Crystal record: LaZrO2 (R-3m)

This crystal was modelled from LaZrN2 (R-3m; itself a constructed crystal) by replacing N by O.

Method
VASP relaxed the cell in r2SCAN, with PBE PAW potentials (O, Zr_sv, La), a 520 eV cutoff, Gaussian smearing of 0.1 eV. That geometry also served for RPA@r2SCAN (VASP). A copy was also relaxed with PBEsol (VASP).

Computing times, on virtual CPUs of a shared Intel Xeon server
Method | k-points | One run
r2SCAN (VASP) | 14×14×14 | 3.2 min on 2 CPUs
PBEsol (VASP) | 14×14×14 | 3.1 min on 1 CPU
OFR2 (VASP) | 14×14×14 | 2.8 min on 1 CPU
RPA@r2SCAN (VASP) | n/a | 50 min on 16 CPUs
One run is the wall time to compute the 4-atom cell from scratch, at fixed geometry with those k-points, plus any analysis of its bands, orbitals and charges, which differs between methods. The RPA's time for a cell covers about twenty starts of its program, on the primitive cell and several k-meshes, which count as one run.

A machine-learned potential finds that this structure, once disturbed, distorts and gains at least 7 meV per atom. The RPA's numerical error is about 5 meV per atom in a crystal with a clear gap and 15 in one without, or at times three times that, so it doesn't resolve smaller differences. The Fermi velocity is from interpolated bands, which at times puts it 10 to 20% too low. The density of states is a broadened average over interpolated bands, and can be 20% or more from the value at the Fermi level itself.

Structure
data_LaZrO2
_symmetry_space_group_name_H-M 'R-3m'
_symmetry_Int_Tables_number 166
_cell_length_a 3.399
_cell_length_b 3.399
_cell_length_c 17.081
_cell_angle_alpha 90
_cell_angle_beta 90
_cell_angle_gamma 120
loop_
_atom_site_label
_atom_site_fract_x
_atom_site_fract_y
_atom_site_fract_z
O1 0 0 0.2316
Zr1 0 0 0.5
La1 0 0 0

Properties
Method | Formation energy (eV/atom) | Volume per atom (Å³) | Density of states at E_F (states/eV per atom) | Mean Fermi velocity (10⁵ m/s)
r2SCAN | −2.845 | 14.24 | 0.48 | 5.6
PBEsol | −2.765 | 13.76 | 0.45 | 6.1
RPA@r2SCAN | −2.698 | n/a | n/a | n/a

It has no band gap in r2SCAN, and the states at the Fermi level are mainly Zr d and La d.

Stability
At 0 K, the machine-learned potential SevenNet-l3i5 finds it unstable, with imaginary vibration in a supercell of 16 atoms (down to 330i cm⁻¹).